Relaxed crystal structures

Sc5NbN6 (C2/m), relaxed in r2SCAN:
{"group": "C2/m", "cell": {"a": 13.756, "b": 3.153, "c": 6.339, "beta": 103.3}, "sites": [["Nb", "2a", 0, 0, 0], ["Sc", "2c", 0, 0, 0.5], ["Sc", "4i", 0.3328, 0, 0.1678], ["Sc", "4i", 0.3332, 0, 0.6649], ["N", "4i", 0.1626, 0, 0.0813], ["N", "4i", 0.1665, 0, 0.5838], ["N", "4i", 0.4997, 0, 0.2442]]}

Sc5InN4 (R-3m), relaxed in r2SCAN:
{"group": "R-3m", "cell": {"a": 3.217, "c": 45.578}, "sites": [["Sc", "3a", 0, 0, 0], ["Sc", "6c", 0, 0, 0.3888], ["Sc", "6c", 0, 0, 0.2223], ["In", "3b", 0, 0, 0.5], ["N", "6c", 0, 0, 0.3046], ["N", "6c", 0, 0, 0.0865]]}
